Relaxed structures from a DFT study of these cases:
- an O vacancy with added N near the interface of amorphous Al2O3 on amorphous InGaZn4O7
- an O vacancy near the interface of amorphous Al2O3 on amorphous InGaZn4O7

They can include metastable forms and reference structures, such as a clean host or a free molecule. Learned potentials proposed many of the starting structures, and made any amorphous part.

A periodic cell (Al52Ga11In11NO154Zn44, charge -1), relaxed in r2SCAN:
273
Lattice="11 0 0 0 11 0 0 0 25.5228" pbc="T T T"
O 2.204 0.369 0.096
Al 3.644 1.4 0.107
Zn 3.633 4.487 0.056
Zn 0.57 1.369 0.228
O 5.612 4.05 0.17
O 8.551 7.754 0.171
Al 10.689 4.612 0.352
Zn 2.241 7.018 0.429
Zn 10.513 7.941 0.438
Zn 5.104 8.682 0.407
Ga 6.719 0.557 0.533
In 7.511 5.821 0.609
O 7.061 9.787 0.615
O 3.232 8.882 0.836
O 6.026 7.217 1.44
Zn 8.66 2.368 1.501
O 3.006 5.642 1.472
O 3.995 1.932 1.759
O 10.451 1.59 1.864
O 7.774 4.05 2.086
O 10.859 4.497 2.145
O 0.894 7.63 2.098
In 7.768 8.463 2.125
O 6.913 1.416 2.158
In 5.728 3.236 2.296
Zn 4.475 6.553 2.408
Zn 1.357 5.724 2.599
O 8.774 6.669 2.622
Zn 2.373 8.921 2.669
Zn 10.75 10.919 2.814
O 9.553 9.407 2.944
Ga 3.066 0.974 3.073
O 1.692 10.701 3.072
Zn 0.355 2.807 3.182
O 4.882 4.904 3.338
Zn 10.471 7.696 3.521
In 8.966 4.861 3.657
O 3.805 7.924 3.653
O 6.958 9.591 3.655
O 2.17 2.448 3.823
O 4.422 10.997 3.826
Zn 6.322 0.635 3.855
O 5.492 2.534 4.398
O 1.956 5.469 4.458
Zn 5.282 8.964 4.46
Ga 8.659 10.028 4.596
O 10.206 3.378 4.709
In 3.439 3.856 4.677
O 10.291 0.176 4.801
O 0.919 8.367 4.843
Zn 5.739 5.777 4.854
O 9.973 6.295 5.086
Zn 2.605 7.304 5.094
O 7.565 5.038 5.278
Zn 1.01 10.309 5.256
O 7.673 0.441 5.357
O 6.359 7.407 5.584
Zn 4.315 0.542 5.702
In 0.392 4.819 5.77
O 8.935 8.643 5.777
Zn 9.442 1.585 5.904
Ga 8.133 6.876 5.921
O 4.652 4.682 6.104
O 2.465 0.243 6.173
In 6.464 3.256 6.177
O 5.061 9.772 6.217
O 1.865 3.572 6.642
In 10.753 7.928 6.609
O 3.271 7.727 6.845
Zn 6.658 10.798 6.913
O 5.418 1.465 7.045
Zn 1.538 1.644 7.009
O 8.213 2.482 7.12
Zn 5.375 8.17 7.266
O 0.602 6.157 7.444
O 0.782 9.516 7.412
Zn 2.847 9.601 7.401
O 10.723 1.48 7.571
O 8.762 6.906 7.731
Zn 4.687 5.116 7.989
O 6.256 4.036 8.203
Zn 2.365 6.79 8.239
O 6.761 9.585 8.41
Zn 9.718 2.865 8.513
Ga 2.001 3.816 8.507
O 5.595 6.754 8.534
Zn 4.244 1.167 8.568
Zn 0.065 10.839 8.62
Zn 6.99 2.337 8.769
Zn 7.307 5.624 8.844
O 2.568 2.091 8.865
Zn 10.26 5.707 8.944
O 3.855 10.281 8.931
O 3.12 5.112 9.122
In 8.36 8.5 9.176
O 8.798 4.462 9.303
O 0.407 3.974 9.375
O 9.53 10.142 9.657
O 5.694 1.368 9.914
O 2.348 7.719 9.864
O 8.567 2.022 10.019
Zn 5.683 10.208 10.056
O 10.43 7.149 10.221
O 1.166 10.948 10.241
O 7.523 7.046 10.403
Zn 5.52 7.273 10.394
In 2.838 9.588 10.706
Ga 8.566 0.363 10.788
In 2.14 1.675 10.965
Ga 8.435 3.65 11.066
Ga 1.06 7.252 11.067
Zn 3.446 5.08 11.218
O 6.6 3.86 11.298
Zn 0.451 4.341 11.337
O 4.761 8.824 11.258
O 7.187 10.328 11.289
Ga 5.391 2.441 11.37
Zn 10.778 9.971 11.408
O 3.693 3.159 11.457
Zn 8.992 6.891 11.701
O 3.481 0.304 11.809
O 9.655 4.887 11.762
O 4.918 6.113 11.907
O 1.693 5.736 12.008
O 1.177 8.802 12.049
O 9.761 0.416 12.165
O 0.738 2.627 12.163
O 9.363 8.636 12.557
Zn 6.432 5.253 12.707
O 8.475 2.658 12.816
Zn 4.686 7.783 12.982
Zn 7.707 9.546 12.971
O 5.645 1.582 13.089
Ga 10.193 1.956 13.14
Al 4.114 0.515 13.412
O 8.029 6.117 13.445
Zn 9.705 5.159 13.714
Zn 10.898 8.577 13.702
O 2.964 7.479 13.863
Ga 7.108 2.444 14.03
Al 1.907 6.04 14.01
O 6.367 8.243 14.024
Zn 4.281 3.262 14.136
O 0.127 6.626 14.074
Zn 1.565 2.636 14.216
O 2.723 4.436 14.244
O 3.213 1.651 14.308
O 6.141 4.062 14.298
O 4.155 9.939 14.296
O 0.209 1.149 14.393
O 10.56 3.631 14.4
O 7.214 10.495 14.615
Al 7.669 7.212 14.777
Al 2.776 8.857 14.939
O 1.152 9.546 14.851
Al 5.716 9.673 15.169
O 7.899 1.926 15.591
O 9.176 7.731 15.602
Al 0.306 10.928 15.593
Al 8.168 0.227 15.87
O 1.595 5.958 15.884
Al 10.918 6.754 15.938
Al 5.872 4.732 16.046
O 6.875 6.311 16.048
O 9.666 10.335 15.952
Al 10.77 3.726 16.136
O 4.349 5.764 16.067
O 4.599 3.272 16.204
Al 2.87 4.587 16.175
O 1.528 3.246 16.31
O 5.497 0.249 16.429
O 10.008 5.33 16.507
O 2.917 8.317 16.587
O 5.567 8.753 16.642
O 0.9 0.581 17.029
O 7.327 4.024 17.026
Al 4.868 1.768 17.09
Al 9.404 8.912 17.072
O 0.076 8.081 17.174
O 9.825 2.856 17.303
Al 3.606 6.703 17.456
Al 6.583 7.412 17.481
Al 1.697 1.961 17.578
Al 7.93 2.335 17.575
Al 8.576 5.147 17.567
O 7.667 8.861 17.622
O 7.834 0.38 17.652
Al 6.264 10.134 17.713
O 3.089 4.88 17.947
Al 1.673 8.558 17.851
O 3.367 1.385 17.982
O 6.1 2.252 18.306
O 7.717 6.39 18.463
O 5.118 6.935 18.486
O 2.431 7.245 18.702
O 9.729 9.701 18.736
O 2.037 9.988 18.798
O 1.149 2.972 18.931
Al 3.407 0.024 19.147
Al 10.24 3.098 19.163
O 9.275 4.618 19.17
Al 9.058 0.257 19.327
O 8.803 1.998 19.259
N 5.168 10.301 19.272
Al 2.505 4.253 19.454
Al 5.693 3.172 19.738
O 3.912 3.229 20.108
O 6.404 4.782 20.107
O 1.17 5.327 20.123
Al 8.194 5.683 20.107
Al 5.228 6.131 20.065
Al 9.993 8.635 20.077
O 0.696 8.385 20.247
O 10.78 0.36 20.372
Al 2.025 7.008 20.393
O 9.117 7.213 20.393
Al 1.212 10.14 20.461
Al 4.859 8.917 20.596
O 7.806 10.84 20.6
Al 6.094 0.265 20.669
O 3.626 5.727 20.666
O 2.619 0.302 20.771
O 10.604 3.078 21.005
O 5.788 1.969 21.051
O 5.831 7.462 21.093
O 3.209 8.477 21.058
Al 0.634 4.397 21.482
O 9.582 9.287 21.706
Al 10.796 1.495 21.756
Al 4.199 2.655 21.83
O 5.341 10.101 21.797
O 8.467 5.619 21.99
O 2.25 3.789 22.099
O 1.859 6.665 22.195
Al 9.036 7.389 22.167
Al 8.414 10.552 22.303
O 1.023 10.075 22.409
Al 3.336 5.399 22.516
Al 2.422 0.315 22.575
O 9.284 1.188 22.601
O 4.743 4.109 22.794
Al 2.967 8.14 22.814
O 3.957 1.227 22.862
O 1.151 1.634 22.972
O 10.835 4.855 23.009
Al 5.986 7.37 23.043
O 7.65 8.053 22.98
O 4.248 6.914 23.144
O 6.912 0.378 23.183
Al 8.996 4.649 23.328
O 10.451 7.526 23.277
O 7.588 3.443 23.374
Al 10.648 9.352 23.39
Al 5.131 10.701 23.461
Al 7.959 1.737 23.622
O 3.298 9.903 23.578
Al 0.84 6.396 23.692
Al 1.716 3.299 23.827
Al 6.073 4.295 23.946
O 9.015 9.985 23.962
O 2.338 5.142 24.127
O 6.57 5.963 24.11
O 5.795 8.924 24.155
O 1.955 7.907 24.284
Al 7.719 8.944 24.578
O 3.073 2.807 24.848
O 0.424 3.194 25.123
O 9.082 4.775 25.123
O 0.324 9.581 25.127
Al 2.148 9.628 25.07
O 5.085 0.482 25.17
O 8.079 1.59 25.349
O 0.351 6.181 25.451

A periodic cell (Al52Ga11In11NO154Zn44, charge -1), relaxed in r2SCAN:
273
Lattice="11 0 0 0 11 0 0 0 25.5228" pbc="T T T"
O 2.168 0.311 0.026
Zn 3.565 4.393 0.036
Al 3.611 1.343 0.059
Zn 0.546 1.327 0.203
O 5.533 3.934 0.174
O 8.534 7.74 0.174
Al 10.682 4.573 0.368
Zn 2.241 6.969 0.403
Zn 10.495 7.892 0.431
Zn 5.08 8.648 0.403
Ga 6.662 0.518 0.492
In 7.518 5.817 0.632
O 7.01 9.745 0.598
O 3.197 8.833 0.81
Zn 8.618 2.338 1.453
O 2.989 5.588 1.451
O 6.011 7.197 1.453
O 3.938 1.898 1.712
O 10.425 1.574 1.851
O 6.862 1.389 2.116
O 7.746 4.018 2.086
O 0.875 7.603 2.098
In 7.75 8.458 2.123
O 10.846 4.477 2.16
In 5.687 3.208 2.278
Zn 4.45 6.522 2.39
Zn 1.349 5.705 2.592
O 8.746 6.645 2.605
Zn 2.349 8.903 2.645
Zn 10.73 10.909 2.803
O 9.538 9.393 2.951
Ga 3.047 0.964 3.059
O 1.675 10.689 3.054
Zn 0.337 2.783 3.18
O 4.87 4.888 3.341
Zn 10.464 7.687 3.517
In 8.95 4.842 3.647
O 3.795 7.915 3.63
O 6.949 9.584 3.659
Zn 6.317 0.618 3.827
O 2.16 2.442 3.821
O 4.409 10.987 3.807
O 5.461 2.515 4.397
Zn 5.254 8.974 4.447
O 1.95 5.474 4.454
Ga 8.653 10.034 4.597
O 10.202 3.38 4.717
In 3.427 3.856 4.684
O 10.29 0.181 4.798
Zn 5.734 5.784 4.842
O 0.92 8.381 4.835
O 9.956 6.31 5.076
Zn 2.601 7.309 5.08
Zn 1.024 10.331 5.236
O 7.67 0.459 5.337
O 7.559 5.039 5.272
O 6.359 7.408 5.588
Zn 4.332 0.585 5.676
In 0.381 4.838 5.763
O 8.93 8.66 5.794
Zn 9.451 1.605 5.895
Ga 8.136 6.883 5.922
O 4.653 4.687 6.105
O 2.477 0.281 6.15
In 6.462 3.269 6.167
O 5.054 9.792 6.207
O 1.861 3.609 6.646
In 10.76 7.966 6.6
O 3.289 7.745 6.823
Zn 6.658 10.821 6.897
O 5.43 1.488 7.043
Zn 1.553 1.676 7.003
O 8.22 2.499 7.114
Zn 5.391 8.19 7.261
O 0.603 6.192 7.431
O 0.808 9.545 7.399
Zn 2.89 9.635 7.359
O 10.736 1.52 7.569
O 8.756 6.924 7.74
Zn 4.708 5.149 7.987
O 6.276 4.068 8.2
Zn 2.376 6.821 8.216
O 6.771 9.624 8.405
Zn 9.725 2.897 8.514
Ga 2.014 3.859 8.511
Zn 4.263 1.21 8.572
O 5.617 6.788 8.554
Zn 0.086 10.87 8.602
O 2.58 2.13 8.85
Zn 7.004 2.361 8.756
Zn 7.323 5.658 8.846
Zn 10.274 5.754 8.941
O 3.883 10.322 8.902
O 3.137 5.158 9.12
In 8.365 8.541 9.174
O 8.82 4.502 9.311
O 0.432 4.034 9.401
O 9.553 10.177 9.646
O 2.385 7.762 9.836
O 5.713 1.42 9.926
O 8.571 2.071 10.018
Zn 5.719 10.259 10.063
O 10.462 7.19 10.226
O 1.185 10.992 10.228
O 7.557 7.097 10.432
Zn 5.551 7.3 10.419
In 2.875 9.643 10.665
Ga 8.59 0.409 10.78
In 2.153 1.728 10.948
Ga 1.101 7.304 11.037
Ga 8.43 3.719 11.066
Zn 3.485 5.146 11.23
O 4.789 8.874 11.243
O 6.601 3.97 11.313
O 7.245 10.326 11.284
Ga 5.406 2.537 11.358
O 3.694 3.223 11.413
Zn 0.451 4.441 11.357
Zn 10.808 10.008 11.388
Zn 9.018 6.967 11.739
O 3.508 0.356 11.773
O 9.642 4.973 11.791
O 4.934 6.191 11.969
O 1.252 8.85 12.024
O 9.801 0.468 12.144
O 0.745 2.704 12.139
O 1.731 5.827 12.052
O 9.483 8.685 12.594
O 8.46 2.69 12.767
Zn 6.451 5.327 12.793
Zn 4.747 7.909 12.999
Zn 7.808 9.569 12.977
O 5.67 1.651 13.058
Ga 10.184 2.029 13.103
Al 4.186 0.567 13.36
O 8.033 6.223 13.581
Zn 9.68 5.252 13.746
Zn 0.088 8.643 13.673
Ga 7.122 2.494 14.025
Al 1.974 6.13 14.034
O 3.065 7.561 14.021
Zn 1.589 2.682 14.106
O 0.163 6.71 14.142
O 6.447 8.318 14.059
O 2.69 4.447 14.241
O 4.362 9.986 14.214
O 3.216 1.657 14.257
Zn 4.311 3.26 14.254
O 6.151 4.099 14.338
O 0.226 1.238 14.354
O 10.473 3.677 14.37
O 7.336 10.635 14.567
O 1.349 9.66 14.796
Al 7.593 7.246 14.978
Al 2.982 9.049 14.971
Al 5.937 9.772 15.195
Al 0.44 0 15.502
O 7.953 1.982 15.557
Al 8.344 0.294 15.824
O 9.814 10.301 15.766
O 1.644 6.01 15.92
O 9.111 7.72 15.872
Al 10.997 6.727 15.982
Al 10.666 3.681 16.102
Al 2.697 4.55 16.139
O 4.231 5.597 16.14
O 4.761 3.107 16.226
O 1.417 3.23 16.246
Al 5.868 4.628 16.18
O 6.765 6.243 16.151
O 5.292 0.045 16.471
O 10.041 5.331 16.546
O 6.306 8.757 16.647
O 3.374 8.998 16.712
Al 9.769 8.976 16.946
O 0.872 0.572 17.02
O 0.378 8.181 17.025
O 7.392 4.011 17.115
Al 4.877 1.63 17.182
O 9.848 2.809 17.337
Al 1.614 1.997 17.55
O 8.169 0.426 17.55
Al 7.986 2.304 17.595
Al 8.594 5.197 17.622
Al 6.386 7.182 17.711
Al 5.057 9.649 17.687
Al 3.688 6.092 17.774
Al 1.961 8.644 17.798
O 3.267 1.473 17.964
O 2.877 4.55 17.971
O 6.168 2.141 18.318
O 5.281 5.835 18.428
O 7.809 6.511 18.53
O 2.582 7.199 18.588
O 9.433 9.431 18.626
O 5.327 8.21 18.781
O 1.98 10.018 18.858
O 1.089 2.846 19.008
Al 8.946 0.203 19.225
Al 10.198 3.045 19.194
O 9.293 4.603 19.184
Al 3.186 0.252 19.271
O 8.748 1.99 19.326
N 4.843 10.571 19.3
Al 2.476 4.054 19.606
Al 5.833 3.048 19.771
Al 9.931 8.515 20.045
O 4.001 3.099 20.147
O 1.146 5.289 20.072
Al 8.219 5.583 20.207
Al 5.3 5.873 20.207
O 0.659 8.321 20.157
O 10.631 0.234 20.283
O 6.571 4.604 20.286
Al 2.007 6.963 20.336
Al 4.85 8.788 20.423
O 9.233 7.035 20.477
Al 1.102 10.084 20.473
O 7.728 10.734 20.509
Al 6.015 0.184 20.578
O 3.605 5.592 20.637
O 2.348 0.403 20.823
O 10.553 3.041 21.028
O 3.185 8.374 21.006
O 5.898 1.885 21.116
O 5.823 7.255 21.164
Al 0.548 4.414 21.46
Al 10.731 1.414 21.694
O 9.51 9.191 21.659
O 5.375 9.929 21.712
Al 4.34 2.538 21.852
O 2.161 3.774 22.021
O 8.43 5.558 22.08
O 1.813 6.601 22.154
Al 9.018 7.319 22.214
Al 8.341 10.468 22.225
O 0.921 10.04 22.393
O 9.211 1.105 22.524
Al 3.281 5.316 22.501
Al 2.333 0.29 22.602
O 3.946 1.109 22.799
O 4.723 4.031 22.805
Al 2.955 8.059 22.768
O 1.057 1.595 22.981
O 10.798 4.811 23.026
Al 5.95 7.278 23.041
O 7.619 7.972 23.008
O 4.199 6.816 23.146
O 6.868 0.27 23.169
O 10.43 7.489 23.305
O 7.557 3.367 23.413
Al 8.969 4.564 23.379
Al 10.591 9.307 23.398
Al 5.104 10.573 23.381
O 3.242 9.83 23.515
Al 7.913 1.641 23.584
Al 0.819 6.35 23.685
Al 1.644 3.251 23.773
O 8.971 9.937 23.919
Al 6.044 4.227 23.984
O 2.289 5.069 24.097
O 5.739 8.85 24.137
O 6.521 5.897 24.171
O 1.935 7.843 24.252
Al 7.678 8.907 24.562
O 3.026 2.728 24.762
Al 2.118 9.561 25.031
O 5.037 0.408 25.121
O 0.402 3.159 25.13
O 0.296 9.525 25.116
O 9.065 4.721 25.163
O 8.061 1.505 25.318
O 0.343 6.138 25.455

A periodic cell (Al52Ga11In11NO154Zn44, charge +1), relaxed in HSE06:
273
Lattice="11 0 0 0 11 0 0 0 25.5228" pbc="T T T"
O 2.138 0.343 0.032
Zn 3.55 4.413 0.05
Al 3.583 1.37 0.07
Zn 0.521 1.365 0.211
O 5.509 3.933 0.168
O 8.519 7.762 0.162
Al 10.639 4.59 0.351
Zn 2.175 6.99 0.411
Zn 10.471 7.911 0.449
Zn 5.054 8.642 0.405
Ga 6.624 0.509 0.516
O 6.974 9.742 0.585
In 7.528 5.825 0.666
O 3.165 8.852 0.793
Zn 8.597 2.298 1.423
O 2.968 5.619 1.437
O 5.985 7.205 1.425
O 3.945 1.888 1.716
O 10.406 1.563 1.845
O 6.855 1.376 2.111
O 7.755 3.985 2.064
O 10.835 4.479 2.134
O 0.855 7.599 2.095
In 7.729 8.451 2.114
In 5.706 3.209 2.272
Zn 4.437 6.523 2.387
O 8.639 6.589 2.541
Zn 1.342 5.688 2.591
Zn 2.35 8.905 2.646
Zn 10.713 10.897 2.801
O 9.529 9.359 2.937
Ga 3.045 0.968 3.065
O 1.671 10.692 3.058
Zn 0.323 2.788 3.174
O 4.863 4.881 3.313
Zn 10.483 7.703 3.545
In 8.939 4.827 3.631
O 3.789 7.917 3.628
O 6.951 9.586 3.635
O 4.399 0.013 3.837
O 2.167 2.451 3.814
Zn 6.305 0.646 3.855
O 5.524 2.546 4.37
Zn 5.278 8.951 4.438
O 1.956 5.458 4.453
In 3.443 3.856 4.648
Ga 8.637 10.008 4.587
O 10.205 3.394 4.706
O 10.272 0.153 4.786
Zn 5.758 5.723 4.833
O 0.929 8.377 4.857
O 9.965 6.302 5.014
Zn 2.609 7.303 5.085
Zn 1.014 10.323 5.21
O 7.67 0.427 5.344
O 7.582 5.017 5.275
O 6.356 7.373 5.551
Zn 4.271 0.488 5.72
In 0.389 4.827 5.744
O 8.933 8.625 5.766
Zn 9.424 1.55 5.919
Ga 8.131 6.861 5.892
O 4.647 4.649 6.089
O 2.421 0.231 6.206
In 6.453 3.227 6.178
O 5.08 9.746 6.202
In 10.749 7.936 6.59
O 1.827 3.587 6.679
O 3.259 7.719 6.849
Zn 6.636 10.81 6.901
O 5.384 1.464 7.019
Zn 1.526 1.671 7.013
O 8.196 2.455 7.135
Zn 5.33 8.124 7.213
O 0.578 6.162 7.417
Zn 2.8 9.589 7.433
O 0.762 9.464 7.475
O 10.72 1.468 7.593
O 8.757 6.908 7.711
Zn 4.706 5.127 7.971
O 6.273 4.046 8.19
Zn 2.339 6.79 8.241
O 6.789 9.671 8.445
Zn 9.719 2.86 8.523
Ga 2.001 3.831 8.529
O 5.628 6.764 8.527
Zn 4.251 1.176 8.568
Zn 0.074 10.829 8.638
Zn 7.011 2.365 8.79
Zn 7.337 5.628 8.815
O 2.594 2.13 8.93
O 3.856 10.298 8.921
Zn 10.281 5.718 8.958
O 3.145 5.117 9.13
In 8.342 8.517 9.097
O 8.819 4.468 9.323
O 0.429 4.012 9.419
O 9.541 10.105 9.689
O 5.704 1.399 9.922
O 2.407 7.722 9.873
O 8.597 2.035 10.06
Zn 5.729 10.247 10.084
O 10.501 7.118 10.275
O 1.201 10.957 10.257
O 7.574 7.098 10.389
Zn 5.565 7.291 10.383
In 2.88 9.608 10.684
Ga 8.603 0.362 10.789
In 2.183 1.676 10.991
Ga 8.474 3.669 11.082
Ga 1.135 7.252 11.074
Zn 3.516 5.107 11.204
O 4.798 8.85 11.238
O 6.653 3.861 11.339
Ga 5.45 2.444 11.391
Zn 0.469 4.381 11.371
Zn 10.819 9.949 11.38
O 7.207 10.404 11.363
O 3.765 3.188 11.595
Zn 9.025 6.956 11.69
O 3.506 0.304 11.833
O 9.665 4.902 11.812
O 4.982 6.148 11.932
O 1.753 5.763 12.067
O 1.231 8.803 12.052
O 9.809 0.393 12.166
O 0.77 2.641 12.165
Zn 6.503 5.276 12.724
O 9.436 8.627 12.684
O 8.511 2.634 12.886
Zn 4.764 7.858 12.963
Zn 7.821 9.635 13.005
O 5.669 1.59 13.125
Ga 10.226 1.942 13.094
Al 4.142 0.528 13.433
O 8.066 6.209 13.497
Zn 9.742 5.267 13.744
Zn 0.066 8.585 13.699
O 3.058 7.54 13.897
Zn 4.285 3.272 13.951
Al 2.051 6.085 14.016
Ga 7.138 2.409 14.076
O 6.38 8.336 14.1
Zn 1.58 2.704 14.175
O 3.207 1.667 14.289
O 6.184 4.039 14.28
O 2.756 4.46 14.269
O 0.28 6.672 14.264
O 4.266 9.975 14.348
O 0.198 1.261 14.438
O 10.605 3.755 14.41
O 7.278 10.611 14.63
Al 7.658 7.298 14.817
O 1.28 9.643 14.848
Al 2.889 8.927 14.955
Al 5.844 9.739 15.233
Al 0.412 0.012 15.566
O 7.827 1.916 15.743
O 8.988 7.863 15.825
Al 8.212 0.224 15.945
Al 5.9 4.72 15.977
O 1.906 6.051 16.04
O 6.811 6.326 15.99
O 9.766 10.427 15.965
O 4.591 3.27 16.13
Al 10.795 3.786 16.123
O 4.405 5.719 16.074
Al 0.269 6.706 16.079
Al 3.018 4.465 16.17
O 1.53 3.295 16.29
O 5.354 0.229 16.452
O 10.168 5.439 16.611
O 3.165 8.429 16.613
O 6.308 8.903 16.814
O 7.386 4.169 16.986
Al 9.716 8.96 16.957
O 0.923 0.588 17.063
Al 4.816 1.812 17.071
O 0.318 8.195 17.07
O 9.82 2.953 17.265
Al 3.483 6.569 17.393
Al 1.637 2.035 17.548
Al 7.931 2.523 17.522
Al 6.458 7.244 17.461
Al 8.646 5.275 17.564
O 7.759 0.067 17.679
Al 1.896 8.669 17.846
Al 6.098 10.389 17.843
O 3.299 1.543 17.959
O 3.129 4.78 17.968
O 6.12 2.341 18.214
O 7.772 6.572 18.421
O 5.042 6.832 18.432
O 2.397 7.225 18.661
O 9.435 9.452 18.65
O 1.088 2.977 18.926
O 2.138 10.048 18.86
O 8.774 1.913 19.087
Al 10.192 3.079 19.124
O 9.165 4.591 19.158
O 5.242 9.471 19.196
Al 8.934 0.158 19.26
Al 3.267 0.334 19.261
N 5.126 10.998 19.354
Al 2.493 4.234 19.491
Al 5.681 3.153 19.714
O 6.382 4.782 20.005
Al 5.14 6.051 20.026
O 3.898 3.153 20.113
O 1.097 5.304 20.085
Al 8.119 5.647 20.137
Al 9.928 8.548 20.066
O 0.644 8.394 20.154
O 10.635 0.244 20.274
Al 1.935 6.976 20.357
O 9.138 7.092 20.43
Al 1.145 10.118 20.463
O 3.543 5.654 20.631
O 7.742 10.785 20.568
Al 4.788 8.722 20.73
O 2.393 0.426 20.806
O 10.533 3.015 20.946
Al 6.122 0.373 20.995
O 5.854 2.112 21.128
O 5.768 7.3 21.131
O 3.102 8.424 21.063
Al 0.554 4.354 21.441
Al 10.733 1.42 21.685
O 9.505 9.202 21.672
O 5.219 10.026 21.761
Al 4.2 2.666 21.854
O 8.351 5.566 22.008
O 2.177 3.772 22.053
O 1.772 6.627 22.165
Al 8.966 7.324 22.187
Al 8.4 10.5 22.243
O 0.902 10.085 22.381
O 9.216 1.142 22.533
Al 3.248 5.364 22.512
Al 2.312 0.337 22.6
O 3.915 1.179 22.785
O 4.679 4.117 22.816
Al 2.863 8.084 22.814
O 6.806 0.377 22.945
O 1.042 1.633 22.952
O 10.75 4.808 22.966
O 7.573 7.976 22.993
O 4.162 6.882 23.134
Al 5.921 7.273 23.094
Al 8.921 4.607 23.34
O 10.381 7.488 23.272
O 7.523 3.406 23.389
Al 10.575 9.307 23.394
Al 4.994 10.595 23.448
Al 7.879 1.691 23.548
O 3.189 9.875 23.54
Al 0.761 6.346 23.676
Al 1.623 3.285 23.793
O 8.918 9.961 23.907
Al 6.011 4.25 23.995
O 2.249 5.105 24.097
O 5.711 8.894 24.12
O 6.492 5.917 24.186
O 1.861 7.877 24.262
Al 7.656 8.9 24.565
O 2.99 2.754 24.783
O 5.019 0.444 25.102
O 0.36 3.182 25.107
O 9.032 4.753 25.121
O 0.246 9.555 25.103
Al 2.066 9.598 25.053
O 7.98 1.487 25.266
O 0.291 6.154 25.434
